Relaxed structures from a DFT study of these cases:
- tricarbonyl(trimethylenemethane)ruthenium adsorbed on a full inhibitor layer of pivalic acid (bound by tBuCOOH → C5H9O2* + ½ H2; 3.9 per nm²) on bare TiN(100)
- the reaction Ru(tmm)(CO)3 → Ru(tmm)(CO)2* + CO* (Ru(tmm)(CO)3 = tricarbonyl(trimethylenemethane)ruthenium) at a full inhibitor layer of pivalic acid (bound by tBuCOOH → C5H9O2* + ½ H2; 3.9 per nm²) on bare TiN(100)
- the reaction [C5H9O2]* + Ru(tmm)(CO)3 → [C5H9O2]Ru(tmm)(CO)2* + CO (Ru(tmm)(CO)3 = tricarbonyl(trimethylenemethane)ruthenium) at a full inhibitor layer of pivalic acid (bound by tBuCOOH → C5H9O2* + ½ H2; 3.9 per nm²) on bare TiN(100)
- tricarbonyl(trimethylenemethane)ruthenium adsorbed on a full inhibitor layer of pivalic acid (bound by tBuCOOH → C5H9O2* + ½ H2; 3.9 per nm²), less one molecule per cell, on bare TiN(100)
- the reaction Ru(tmm)(CO)3 → Ru(tmm)(CO)2* + CO* (Ru(tmm)(CO)3 = tricarbonyl(trimethylenemethane)ruthenium) at a full inhibitor layer of pivalic acid (bound by tBuCOOH → C5H9O2* + ½ H2; 3.9 per nm²), less one molecule per cell, on bare TiN(100)
- the reaction [C5H9O2]* + Ru(tmm)(CO)3 → [C5H9O2]Ru(tmm)(CO)2* + CO (Ru(tmm)(CO)3 = tricarbonyl(trimethylenemethane)ruthenium) at a full inhibitor layer of pivalic acid (bound by tBuCOOH → C5H9O2* + ½ H2; 3.9 per nm²), less one molecule per cell, on bare TiN(100)

They can include metastable forms and reference structures, such as a clean host or a free molecule. Learned potentials proposed many of the starting structures, and made any amorphous part.

A slab (C42H69N80O17RuTi80), relaxed in r2SCAN+rVV10 with the first 80 atoms held:
289
Lattice="13.3585 0 0 0 13.3585 0 0 0 30" pbc="T T F"
N 0 0 6
N 6.679 0 6
Ti 4.676 0.668 6
Ti 11.355 0.668 6
N 2.672 1.336 6
N 9.351 1.336 6
Ti 0.668 2.004 6
Ti 7.347 2.004 6
N 5.343 2.672 6
N 12.023 2.672 6
Ti 3.34 3.34 6
Ti 10.019 3.34 6
N 1.336 4.008 6
N 8.015 4.008 6
Ti 6.011 4.676 6
Ti 12.691 4.676 6
N 4.008 5.343 6
N 10.687 5.343 6
Ti 2.004 6.011 6
Ti 8.683 6.011 6
N 0 6.679 6
N 6.679 6.679 6
Ti 4.676 7.347 6
Ti 11.355 7.347 6
N 2.672 8.015 6
N 9.351 8.015 6
Ti 0.668 8.683 6
Ti 7.347 8.683 6
N 5.343 9.351 6
N 12.023 9.351 6
Ti 3.34 10.019 6
Ti 10.019 10.019 6
N 1.336 10.687 6
N 8.015 10.687 6
Ti 6.011 11.355 6
Ti 12.691 11.355 6
N 4.008 12.023 6
N 10.687 12.023 6
Ti 2.004 12.691 6
Ti 8.683 12.691 6
Ti 0 0 8.112
Ti 6.679 0 8.112
N 4.676 0.668 8.112
N 11.355 0.668 8.112
Ti 2.672 1.336 8.112
Ti 9.351 1.336 8.112
N 0.668 2.004 8.112
N 7.347 2.004 8.112
Ti 5.343 2.672 8.112
Ti 12.023 2.672 8.112
N 3.34 3.34 8.112
N 10.019 3.34 8.112
Ti 1.336 4.008 8.112
Ti 8.015 4.008 8.112
N 6.011 4.676 8.112
N 12.691 4.676 8.112
Ti 4.008 5.343 8.112
Ti 10.687 5.343 8.112
N 2.004 6.011 8.112
N 8.683 6.011 8.112
Ti 0 6.679 8.112
Ti 6.679 6.679 8.112
N 4.676 7.347 8.112
N 11.355 7.347 8.112
Ti 2.672 8.015 8.112
Ti 9.351 8.015 8.112
N 0.668 8.683 8.112
N 7.347 8.683 8.112
Ti 5.343 9.351 8.112
Ti 12.023 9.351 8.112
N 3.34 10.019 8.112
N 10.019 10.019 8.112
Ti 1.336 10.687 8.112
Ti 8.015 10.687 8.112
N 6.011 11.355 8.112
N 12.691 11.355 8.112
Ti 4.008 12.023 8.112
Ti 10.687 12.023 8.112
N 2.004 12.691 8.112
N 8.683 12.691 8.112
N 13.355 0.004 10.237
Ti 4.686 0.685 10.236
Ti 11.332 0.651 10.218
Ti 0.694 2.025 10.227
N 12.018 2.673 10.236
Ti 3.333 3.322 10.224
Ti 9.994 3.355 10.226
Ti 6.03 4.649 10.237
Ti 12.677 4.693 10.223
N 4.01 5.338 10.234
Ti 1.98 5.999 10.222
Ti 8.678 5.999 10.228
N 6.685 6.674 10.247
Ti 11.376 7.348 10.243
Ti 4.698 7.353 10.203
N 2.67 8.009 10.22
N 9.363 8.02 10.245
Ti 0.647 8.688 10.224
Ti 7.347 8.691 10.205
N 5.342 9.356 10.243
Ti 3.329 10.016 10.218
Ti 10.044 10.045 10.242
N 8.026 10.686 10.239
Ti 12.693 11.336 10.237
Ti 6.025 11.35 10.217
N 4.011 12.026 10.239
Ti 2.001 12.696 10.221
Ti 8.678 12.689 10.218
N 2.675 1.332 10.251
N 9.344 1.339 10.25
Ti 7.345 1.998 10.252
N 5.345 2.669 10.274
N 1.33 4.011 10.262
N 8.011 4.002 10.272
N 10.682 5.35 10.272
N 13.357 6.682 10.25
N 12.021 9.35 10.28
N 1.336 10.688 10.253
N 10.69 12.024 10.27
N 6.678 13.357 10.276
Ti 0.016 0.004 12.22
Ti 12.026 2.668 12.212
Ti 4.016 5.327 12.216
Ti 2.677 8.021 12.214
Ti 9.378 8.035 12.228
Ti 3.989 12.018 12.222
N 4.686 0.629 12.319
N 11.381 0.69 12.286
Ti 9.327 1.345 12.346
N 10.028 3.324 12.313
N 3.321 3.371 12.3
N 12.66 4.661 12.315
N 2.032 6.013 12.284
N 8.673 6.05 12.305
Ti 6.694 6.697 12.331
N 4.651 7.33 12.256
N 0.688 8.658 12.293
N 7.376 8.695 12.268
Ti 5.348 9.371 12.331
N 3.342 10.018 12.338
Ti 8.024 10.666 12.341
N 5.985 11.334 12.301
N 12.693 11.387 12.334
N 8.683 12.681 12.252
Ti 2.652 1.358 12.363
N 0.656 2.01 12.367
N 7.339 1.994 12.391
Ti 5.341 2.642 12.402
Ti 1.324 4.03 12.388
Ti 8.011 4.013 12.408
N 6.004 4.675 12.354
Ti 10.661 5.339 12.407
Ti 13.349 6.667 12.358
N 11.355 7.353 12.378
Ti 12.062 9.369 12.429
N 10.036 10.024 12.384
Ti 1.349 10.68 12.37
Ti 10.681 12.045 12.394
N 2.003 12.691 12.357
Ti 6.688 13.304 12.412
H 2.57 7.253 14.222
O 9.474 1.093 14.337
O 7.886 10.843 14.316
O 2.911 1.489 14.366
O 4.928 2.473 14.437
O 8.27 4.32 14.433
O 0.183 6.393 14.359
O 6.41 7.017 14.351
O 5.388 9.001 14.367
O 1.182 10.454 14.387
O 1.148 4.375 14.48
O 10.28 5.303 14.482
O 12.499 9.541 14.522
O 10.627 12.536 14.477
O 6.901 12.843 14.51
H 5.045 5.292 14.676
C 5.45 7.776 14.674
H 3.108 8.887 14.815
C 10.277 0.311 14.92
H 12.764 0.479 14.907
H 12.291 2.182 14.928
C 3.948 1.886 14.976
C 9.157 5.012 15.009
H 3.285 5.325 14.967
C 0.604 5.393 15.006
C 0.17 10.049 15.044
C 7.424 11.8 15.002
C 2.995 7.831 15.055
C 4.258 5.656 15.34
H 8.302 7.51 15.379
C 12.363 1.274 15.536
C 4.311 7.19 15.505
H 10.276 2.937 15.815
H 2.229 7.747 15.82
H 5.075 13.049 15.824
H 3.319 12.869 15.943
H 9.957 7.451 16.017
H 13.085 12.388 16.008
C 10.984 0.908 16.132
H 6.671 5.536 16.083
H 12.159 3.952 16.23
C 8.924 7.151 16.2
H 1.451 12.105 16.187
H 13.081 1.467 16.33
H 4.418 5.138 16.285
H 11.919 6.61 16.283
H 8.851 9.862 16.338
C 4.027 1.495 16.445
C 8.814 5.624 16.38
H 9.695 11.395 16.354
C 4.196 13.327 16.403
C 0.358 5.422 16.52
H 0.01 7.536 16.539
H 6.533 9.68 16.486
C 7.542 11.585 16.516
H 1.877 1.354 16.644
H 6.132 2.002 16.586
C 10.293 2.181 16.596
C 0.225 10.359 16.555
C 0.471 11.872 16.598
H 11.423 10.37 16.665
H 5.418 11.031 16.681
H 8.168 0.279 16.83
H 0.35 3.289 16.757
C 7.411 5.21 16.803
C 12.854 6.63 16.839
H 2.349 9.946 16.773
C 8.859 10.854 16.785
H 9.26 1.987 16.89
H 7.347 4.125 16.887
C 13.018 4.119 16.874
H 2.365 4.744 17.028
C 4.617 7.617 16.955
C 6.403 10.654 16.953
C 5.202 2.186 17.123
H 8.583 7.638 17.118
H 4.537 8.699 17.055
H 11.381 12.334 17.083
C 2.721 1.797 17.172
H 5.048 3.265 17.153
H 10.802 5.213 17.184
C 12.269 9.999 17.238
H 2.55 2.869 17.266
C 1.641 5.489 17.346
H 2.111 6.467 17.297
H 5.622 7.313 17.25
H 12.139 8.924 17.331
C 1.414 9.733 17.291
C 7.5 12.902 17.278
H 6.507 13.332 17.287
C 11.097 13.344 17.343
H 1.32 8.659 17.437
H 4.296 12.938 17.42
H 10.827 2.572 17.461
C 9.769 5.21 17.502
H 3.914 7.15 17.644
H 0.418 12.234 17.628
H 7.185 5.643 17.781
H 12.678 4.148 17.912
H 9.518 4.222 17.883
H 12.644 6.674 17.912
H 9.016 10.757 17.862
H 10.145 13.303 17.871
H 11.845 0.39 18.029
H 6.441 10.53 18.04
H 2.768 1.374 18.178
H 5.306 1.831 18.152
H 12.24 10.434 18.241
H 9.666 5.922 18.324
H 1.469 10.188 18.284
H 7.806 12.735 18.314
H 1.388 5.296 18.393
O 4.249 4.778 19.222
O 0.313 2.186 19.574
C 3.653 4.127 19.951
C 1.217 2.549 20.175
H 4.844 1.29 20.45
H 3.293 0.318 20.602
C 3.892 1.151 20.947
Ru 2.729 3.049 21.236
C 1.89 4.505 22.147
H 5.426 2.959 22.168
C 3.753 1.585 22.302
H 1.796 0.678 22.53
C 4.463 2.784 22.629
O 1.396 5.358 22.729
C 2.427 1.505 22.831
H 4.313 3.227 23.606
H 2.232 1.921 23.811

A slab (C42H69N80O17RuTi80), relaxed in r2SCAN+rVV10 with the first 80 atoms held:
289
Lattice="13.3585 0 0 0 13.3585 0 0 0 30" pbc="T T F"
N 0 0 6
N 6.679 0 6
Ti 4.676 0.668 6
Ti 11.355 0.668 6
N 2.672 1.336 6
N 9.351 1.336 6
Ti 0.668 2.004 6
Ti 7.347 2.004 6
N 5.343 2.672 6
N 12.023 2.672 6
Ti 3.34 3.34 6
Ti 10.019 3.34 6
N 1.336 4.008 6
N 8.015 4.008 6
Ti 6.011 4.676 6
Ti 12.691 4.676 6
N 4.008 5.343 6
N 10.687 5.343 6
Ti 2.004 6.011 6
Ti 8.683 6.011 6
N 0 6.679 6
N 6.679 6.679 6
Ti 4.676 7.347 6
Ti 11.355 7.347 6
N 2.672 8.015 6
N 9.351 8.015 6
Ti 0.668 8.683 6
Ti 7.347 8.683 6
N 5.343 9.351 6
N 12.023 9.351 6
Ti 3.34 10.019 6
Ti 10.019 10.019 6
N 1.336 10.687 6
N 8.015 10.687 6
Ti 6.011 11.355 6
Ti 12.691 11.355 6
N 4.008 12.023 6
N 10.687 12.023 6
Ti 2.004 12.691 6
Ti 8.683 12.691 6
Ti 0 0 8.112
Ti 6.679 0 8.112
N 4.676 0.668 8.112
N 11.355 0.668 8.112
Ti 2.672 1.336 8.112
Ti 9.351 1.336 8.112
N 0.668 2.004 8.112
N 7.347 2.004 8.112
Ti 5.343 2.672 8.112
Ti 12.023 2.672 8.112
N 3.34 3.34 8.112
N 10.019 3.34 8.112
Ti 1.336 4.008 8.112
Ti 8.015 4.008 8.112
N 6.011 4.676 8.112
N 12.691 4.676 8.112
Ti 4.008 5.343 8.112
Ti 10.687 5.343 8.112
N 2.004 6.011 8.112
N 8.683 6.011 8.112
Ti 0 6.679 8.112
Ti 6.679 6.679 8.112
N 4.676 7.347 8.112
N 11.355 7.347 8.112
Ti 2.672 8.015 8.112
Ti 9.351 8.015 8.112
N 0.668 8.683 8.112
N 7.347 8.683 8.112
Ti 5.343 9.351 8.112
Ti 12.023 9.351 8.112
N 3.34 10.019 8.112
N 10.019 10.019 8.112
Ti 1.336 10.687 8.112
Ti 8.015 10.687 8.112
N 6.011 11.355 8.112
N 12.691 11.355 8.112
Ti 4.008 12.023 8.112
Ti 10.687 12.023 8.112
N 2.004 12.691 8.112
N 8.683 12.691 8.112
N 13.355 0.004 10.236
Ti 4.684 0.686 10.236
Ti 11.331 0.65 10.217
N 9.344 1.338 10.25
Ti 0.694 2.026 10.227
N 12.018 2.673 10.235
Ti 3.333 3.321 10.224
Ti 9.993 3.355 10.226
Ti 6.031 4.65 10.238
Ti 12.678 4.694 10.224
N 4.01 5.339 10.233
Ti 1.978 5.999 10.223
Ti 8.679 5.999 10.229
N 6.685 6.674 10.248
Ti 11.376 7.347 10.245
Ti 4.698 7.354 10.204
N 2.67 8.009 10.219
N 9.362 8.02 10.244
Ti 0.647 8.688 10.226
Ti 7.346 8.691 10.206
N 5.342 9.356 10.243
Ti 3.329 10.016 10.219
Ti 10.044 10.045 10.242
N 8.026 10.686 10.24
Ti 6.025 11.35 10.218
Ti 12.693 11.335 10.237
N 4.011 12.026 10.238
Ti 2.002 12.696 10.222
Ti 8.678 12.689 10.217
N 2.676 1.331 10.251
Ti 7.345 1.998 10.253
N 5.345 2.669 10.274
N 1.33 4.012 10.262
N 8.011 4.002 10.272
N 10.682 5.35 10.272
N -0.001 6.682 10.251
N 12.021 9.35 10.279
N 1.336 10.688 10.254
N 10.69 12.024 10.269
N 6.678 13.357 10.276
Ti 0.015 0.005 12.219
Ti 12.026 2.668 12.21
Ti 4.014 5.328 12.214
Ti 2.677 8.023 12.215
Ti 9.376 8.035 12.229
Ti 3.989 12.018 12.222
N 4.685 0.63 12.319
N 11.381 0.69 12.284
Ti 9.327 1.343 12.345
N 10.028 3.323 12.313
N 3.32 3.37 12.299
N 12.661 4.661 12.316
N 2.032 6.012 12.284
N 8.673 6.05 12.306
Ti 6.695 6.697 12.331
N 4.652 7.331 12.256
N 0.689 8.659 12.295
N 7.376 8.694 12.269
Ti 5.35 9.371 12.331
N 3.341 10.018 12.338
Ti 8.023 10.668 12.342
N 5.985 11.335 12.301
N 12.692 11.387 12.333
N 8.682 12.68 12.251
Ti 2.652 1.358 12.363
N 0.656 2.009 12.367
N 7.339 1.994 12.391
Ti 5.34 2.644 12.399
Ti 1.325 4.029 12.388
Ti 8.011 4.013 12.408
N 6.003 4.675 12.354
Ti 10.662 5.338 12.406
Ti 13.351 6.666 12.36
N 11.355 7.353 12.379
Ti 12.062 9.368 12.427
N 10.036 10.024 12.384
Ti 1.346 10.681 12.372
Ti 10.681 12.041 12.39
N 2.002 12.691 12.357
Ti 6.687 13.306 12.411
H 2.575 7.236 14.205
O 9.474 1.082 14.331
O 7.885 10.851 14.317
O 2.911 1.489 14.368
O 4.926 2.478 14.432
O 8.269 4.315 14.434
O 0.189 6.388 14.364
O 6.411 7.016 14.354
O 5.397 9.006 14.366
O 1.171 10.464 14.391
O 1.15 4.368 14.482
O 10.28 5.296 14.483
O 12.493 9.539 14.519
O 10.634 12.529 14.471
O 6.895 12.848 14.51
H 4.989 5.308 14.617
C 5.453 7.78 14.672
H 3.109 8.886 14.766
C 10.285 0.305 14.91
H 12.779 0.449 14.902
H 12.326 2.157 14.901
C 3.949 1.89 14.974
C 9.157 5.004 15.01
C 0.606 5.385 15.009
C 2.994 7.835 15.025
C 0.16 10.05 15.045
C 7.42 11.807 15.003
H 3.261 5.323 15.058
C 4.255 5.667 15.346
H 8.312 7.502 15.394
C 12.384 1.256 15.519
C 4.306 7.201 15.497
H 10.331 2.948 15.775
H 2.223 7.768 15.786
H 5.046 13.039 15.835
H 9.971 7.435 16.021
H 13.109 12.392 16.05
H 3.289 12.891 15.963
C 10.999 0.91 16.114
H 6.676 5.55 16.087
C 8.938 7.139 16.21
H 1.467 12.074 16.237
H 13.103 1.45 16.312
H 12.199 3.901 16.269
H 4.51 5.154 16.273
H 11.887 6.537 16.271
H 9.69 11.394 16.341
C 4.034 1.507 16.444
C 8.819 5.612 16.385
H 8.841 9.864 16.351
C 4.174 13.336 16.417
H 6.148 1.99 16.549
C 0.362 5.413 16.526
H 13.301 7.514 16.526
H 6.524 9.692 16.485
C 7.539 11.594 16.517
C 10.311 2.191 16.557
C 0.211 10.342 16.56
C 0.48 11.85 16.634
H 1.887 1.411 16.678
H 11.409 10.383 16.656
H 5.414 11.046 16.69
H 8.166 0.289 16.839
H 9.268 2.011 16.816
H 0.42 3.28 16.751
C 7.412 5.21 16.805
C 12.816 6.594 16.833
H 2.328 9.9 16.788
C 8.856 10.861 16.785
H 7.337 4.124 16.882
C 13.069 4.089 16.893
C 4.596 7.644 16.945
H 4.522 8.728 17.03
C 6.4 10.664 16.956
C 5.229 2.178 17.103
H 5.085 3.259 17.145
H 2.395 4.814 17.054
H 8.604 7.625 17.131
H 11.373 12.342 17.087
C 2.745 1.853 17.184
H 2.598 2.93 17.244
H 10.801 5.155 17.189
C 12.245 9.99 17.228
H 2.077 6.531 17.279
H 5.597 7.339 17.255
H 12.099 8.915 17.3
C 1.386 9.686 17.293
C 7.497 12.909 17.281
H 6.503 13.338 17.288
C 11.097 13.357 17.334
H 10.818 2.575 17.441
C 1.643 5.538 17.351
H 1.276 8.61 17.411
H 4.272 12.955 17.437
C 9.767 5.178 17.506
H 3.884 7.19 17.631
H 0.425 12.189 17.671
H 7.192 5.641 17.787
H 12.752 4.105 17.939
H 9.492 4.197 17.887
H 12.598 6.64 17.903
H 9.02 10.778 17.863
H 10.142 13.333 17.859
H 11.846 0.401 18.02
H 6.441 10.538 18.042
H 5.345 1.809 18.124
H 2.792 1.458 18.202
H 12.216 10.407 18.238
H 9.681 5.894 18.328
H 1.436 10.118 18.296
H 7.801 12.741 18.318
H 1.398 5.361 18.402
O 4.446 5.037 19.177
O 8.209 2.299 19.293
C 5.014 4.337 19.882
C 7.342 2.648 19.951
O 4.172 0.749 20.738
C 4.833 1.674 20.868
Ru 5.937 3.213 21.123
H 6.665 5.819 22.042
H 8.152 4.74 22.083
C 7.078 4.828 22.183
H 4.499 4.964 22.861
H 7.983 2.439 22.959
C 6.912 2.577 23.038
C 6.387 3.907 23.032
C 4.959 3.992 22.983
H 4.374 3.251 23.512
H 6.37 1.804 23.568

A slab (C37H60N80O15RuTi80), relaxed in r2SCAN+rVV10 with the first 80 atoms held:
273
Lattice="13.3585 0 0 0 13.3585 0 0 0 30" pbc="T T F"
N 0 0 6
N 6.679 0 6
Ti 4.676 0.668 6
Ti 11.355 0.668 6
N 2.672 1.336 6
N 9.351 1.336 6
Ti 0.668 2.004 6
Ti 7.347 2.004 6
N 5.343 2.672 6
N 12.023 2.672 6
Ti 3.34 3.34 6
Ti 10.019 3.34 6
N 1.336 4.008 6
N 8.015 4.008 6
Ti 6.011 4.676 6
Ti 12.691 4.676 6
N 4.008 5.343 6
N 10.687 5.343 6
Ti 2.004 6.011 6
Ti 8.683 6.011 6
N 0 6.679 6
N 6.679 6.679 6
Ti 4.676 7.347 6
Ti 11.355 7.347 6
N 2.672 8.015 6
N 9.351 8.015 6
Ti 0.668 8.683 6
Ti 7.347 8.683 6
N 5.343 9.351 6
N 12.023 9.351 6
Ti 3.34 10.019 6
Ti 10.019 10.019 6
N 1.336 10.687 6
N 8.015 10.687 6
Ti 6.011 11.355 6
Ti 12.691 11.355 6
N 4.008 12.023 6
N 10.687 12.023 6
Ti 2.004 12.691 6
Ti 8.683 12.691 6
Ti 0 0 8.112
Ti 6.679 0 8.112
N 4.676 0.668 8.112
N 11.355 0.668 8.112
Ti 2.672 1.336 8.112
Ti 9.351 1.336 8.112
N 0.668 2.004 8.112
N 7.347 2.004 8.112
Ti 5.343 2.672 8.112
Ti 12.023 2.672 8.112
N 3.34 3.34 8.112
N 10.019 3.34 8.112
Ti 1.336 4.008 8.112
Ti 8.015 4.008 8.112
N 6.011 4.676 8.112
N 12.691 4.676 8.112
Ti 4.008 5.343 8.112
Ti 10.687 5.343 8.112
N 2.004 6.011 8.112
N 8.683 6.011 8.112
Ti 0 6.679 8.112
Ti 6.679 6.679 8.112
N 4.676 7.347 8.112
N 11.355 7.347 8.112
Ti 2.672 8.015 8.112
Ti 9.351 8.015 8.112
N 0.668 8.683 8.112
N 7.347 8.683 8.112
Ti 5.343 9.351 8.112
Ti 12.023 9.351 8.112
N 3.34 10.019 8.112
N 10.019 10.019 8.112
Ti 1.336 10.687 8.112
Ti 8.015 10.687 8.112
N 6.011 11.355 8.112
N 12.691 11.355 8.112
Ti 4.008 12.023 8.112
Ti 10.687 12.023 8.112
N 2.004 12.691 8.112
N 8.683 12.691 8.112
N 0 0.001 10.23
Ti 4.689 0.677 10.238
Ti 11.335 0.663 10.215
Ti 0.693 2.006 10.218
N 12.022 2.671 10.23
Ti 3.358 3.313 10.213
Ti 9.999 3.349 10.227
N 1.336 4.01 10.234
Ti 6.029 4.661 10.245
Ti 12.663 4.682 10.219
N 4.014 5.339 10.237
Ti 2 6.01 10.223
Ti 8.674 5.997 10.234
N 13.357 6.684 10.239
Ti 11.357 7.35 10.224
Ti 4.701 7.354 10.204
N 2.669 8.014 10.233
N 9.35 8.02 10.244
Ti 0.649 8.708 10.216
Ti 7.337 8.688 10.22
Ti 3.334 10.014 10.228
Ti 10.029 10.045 10.231
N 8.02 10.686 10.25
Ti 6.021 11.345 10.228
Ti 12.693 11.341 10.217
N 4.011 12.021 10.246
Ti 2.007 12.685 10.23
Ti 8.672 12.694 10.22
N 6.678 -0.001 10.277
N 2.68 1.327 10.251
N 9.344 1.339 10.265
Ti 7.348 2.003 10.259
N 5.353 2.669 10.273
N 8.012 4.003 10.277
N 10.679 5.348 10.255
N 6.684 6.675 10.261
N 5.339 9.353 10.253
N 12.014 9.352 10.253
N 1.337 10.69 10.263
N 10.687 12.028 10.257
Ti 0.024 0.004 12.211
Ti 12.038 2.683 12.224
Ti 1.334 4.017 12.218
Ti 4.001 5.342 12.22
Ti 13.351 6.674 12.229
Ti 2.663 8.013 12.212
Ti 9.362 8.029 12.227
Ti 3.986 12.007 12.234
N 4.687 0.632 12.323
N 11.398 0.692 12.261
N 0.675 2.012 12.35
N 10.039 3.323 12.294
N 3.323 3.37 12.292
N 8.672 6.049 12.315
N 4.643 7.33 12.273
N 0.677 8.656 12.31
N 7.368 8.692 12.306
N 5.981 11.33 12.309
N 12.687 11.385 12.287
N 8.689 12.693 12.262
Ti 2.672 1.345 12.361
Ti 9.345 1.338 12.371
N 7.352 1.995 12.404
Ti 5.343 2.66 12.397
Ti 8.025 4.017 12.408
N 6.002 4.677 12.371
N 12.697 4.677 12.373
Ti 10.691 5.345 12.371
N 2.002 6.012 12.384
Ti 6.679 6.691 12.369
N 11.357 7.352 12.356
Ti 5.349 9.343 12.358
Ti 12.024 9.367 12.371
N 3.326 10.007 12.363
N 10.024 10.026 12.366
Ti 1.318 10.677 12.389
Ti 8.017 10.678 12.359
Ti 10.688 12.029 12.36
N 2.002 12.687 12.374
Ti 6.684 13.327 12.411
O 9.72 1.114 14.409
O 2.928 1.53 14.377
H 12.783 2.236 14.435
O 4.935 2.538 14.442
O 8.394 4.242 14.434
O 10.405 5.235 14.396
O 6.359 6.941 14.423
O 5.352 8.944 14.393
O 12.303 9.517 14.392
O 7.894 10.935 14.352
O 10.765 12.495 14.397
O 0.966 10.489 14.452
O 6.878 12.93 14.472
H 0.111 0.001 14.842
C 10.644 0.335 14.785
H 3.261 6.348 14.92
C 5.572 7.81 14.903
C 3.929 2.013 14.991
H 11.232 2.92 15.044
C 9.36 4.828 14.993
C 13.325 9.942 15.004
C 7.446 11.927 14.997
C 12.095 2.304 15.291
H 4.652 5.346 15.416
H 3.171 8.812 15.633
C 3.971 6.142 15.73
C 12.921 0.004 15.794
C 11.691 0.9 15.753
H 8.152 6.975 15.919
H 1.177 7.84 15.943
H 12.65 12.334 16.013
H 12.665 2.813 16.071
H 9.897 7.208 16.116
C 4.748 7.409 16.131
H 12.799 7.565 16.141
H 4.711 13.237 16.231
H 9.76 11.598 16.385
H 2.955 13.265 16.41
C 3.886 1.869 16.508
H 1.723 2.067 16.502
C 9.256 5.167 16.478
C 9.02 6.691 16.513
C 0.3 8.114 16.533
C 3.776 8.519 16.493
C 0.02 9.627 16.5
H 8.88 10.085 16.476
C 7.599 11.838 16.515
H 0.262 0.36 16.553
H 8.263 0.541 16.64
H 7.188 4.521 16.551
O 0.625 5.063 16.598
H 3.386 5.788 16.584
H 11.227 9.359 16.635
H 6.481 9.99 16.575
H 6.017 2.251 16.706
H 11.395 5.389 16.732
H 2.056 10.383 16.691
C 3.886 0.353 16.764
H 4.3 9.41 16.838
C 8.903 11.111 16.846
H 5.466 11.418 16.789
H 2.593 3.557 16.886
C 2.585 2.477 17.028
H 5.003 3.64 17.048
C 6.435 10.98 17.029
H 6.581 0.306 17.077
C 11.057 0.98 17.149
H 10.171 1.617 17.137
H 8.33 3.32 17.117
C 8.11 4.39 17.113
H 6.327 6.272 17.094
C 7.571 13.226 17.145
C 5.078 2.557 17.161
H 10.782 3.809 17.247
C 10.563 4.877 17.213
C 12.028 9.86 17.177
C 1.111 10.411 17.225
H 11.785 10.921 17.24
C 5.649 7.088 17.323
H 3.107 8.187 17.288
H 0.826 11.457 17.341
H 8.865 7.017 17.545
H 10.762 13.351 17.51
H 0.476 7.801 17.565
H 6.239 7.956 17.624
C 0.616 5.128 17.741
H 3.996 0.15 17.832
H 11.778 1.4 17.854
H 9.045 11.089 17.93
H 2.478 2.276 18.097
H 7.957 4.714 18.146
H 6.508 10.876 18.115
H 5.106 2.325 18.229
H 10.474 5.235 18.241
H 5.031 6.791 18.175
H 12.062 9.464 18.195
H 1.258 9.993 18.224
H 7.845 13.161 18.201
H 2.84 6.933 19.029
H 3.353 4.537 19.157
Ru 0.626 5.244 19.65
C 12.487 6.423 19.798
C 13.034 3.612 19.947
C 2.198 6.822 19.893
O 11.621 7.162 19.915
C 2.702 4.471 20.02
O 12.482 2.631 20.152
H 1.838 7.742 20.339
H 2.732 3.535 20.566
C 2.361 5.668 20.721
C 1.378 5.516 21.747
H 0.995 6.403 22.237
H 1.373 4.606 22.334
